Relaxed structures from a DFT study of one Ga atom on free-standing monolayer h-BN with a single B vacancy

They can include metastable forms and reference structures, such as a clean host or a free molecule. Learned potentials proposed many of the starting structures, and made any amorphous part.

A slab (B35GaN36), relaxed in r2SCAN+rVV10:
72
Lattice="14.9964 0 0 -7.4982 12.9873 0 0 0 14" pbc="T T F"
N -1.252 7.936 6.246
N 1.249 7.936 6.246
B -0.002 8.658 6.238
N -0.002 10.102 6.247
N -2.506 5.776 6.349
N 2.502 5.776 6.347
B -1.253 6.495 6.306
B 1.25 6.495 6.305
N 3.746 7.931 6.349
B -2.501 8.656 6.307
B 2.498 8.656 6.307
B -1.25 10.824 6.308
B 1.246 10.824 6.308
B 7.496 0.004 6.359
N 7.496 1.446 6.407
N 6.247 3.608 6.449
N 8.746 3.608 6.45
B 7.496 4.329 6.438
N -0.002 5.776 6.351
N 4.999 5.771 6.405
N 7.496 5.772 6.449
N 9.994 5.771 6.407
B 3.75 6.492 6.356
B 11.243 6.492 6.358
N -3.75 7.931 6.351
N -2.498 10.099 6.354
N 2.494 10.099 6.354
N -1.246 12.268 6.35
N 1.242 12.268 6.351
B 5.015 0.001 6.501
B 9.978 0.001 6.503
N 4.995 1.445 6.543
N 9.997 1.445 6.545
B 6.244 2.166 6.456
B 8.748 2.166 6.457
N 3.748 3.606 6.541
N 11.245 3.606 6.544
B 2.507 4.344 6.498
B 4.997 4.327 6.454
B 9.996 4.327 6.457
B 12.485 4.344 6.5
B 6.249 6.495 6.456
B 8.744 6.495 6.457
N 6.249 7.938 6.544
N 8.744 7.938 6.545
B 4.989 8.642 6.502
B 10.004 8.642 6.502
N -1.267 3.646 6.648
N 1.263 3.646 6.646
B -0.002 4.348 6.552
B -3.735 10.813 6.556
B 3.731 10.813 6.557
N -3.71 12.26 6.649
B 3.742 2.162 6.678
B 11.25 2.162 6.681
B 7.496 8.664 6.681
N -4.975 10.069 6.651
N 4.971 10.068 6.652
N 3.706 12.26 6.652
N 2.505 1.448 6.971
N 12.488 1.448 6.974
B -1.274 2.258 7.032
B 1.271 2.258 7.03
N 7.496 10.093 6.975
B -6.181 10.757 7.034
B 6.178 10.757 7.035
B -4.909 12.961 7.032
B 4.905 12.961 7.035
N -0.002 1.735 7.428
N -5.998 12.12 7.43
N 5.994 12.12 7.432
Ga 14.995 0 7.762
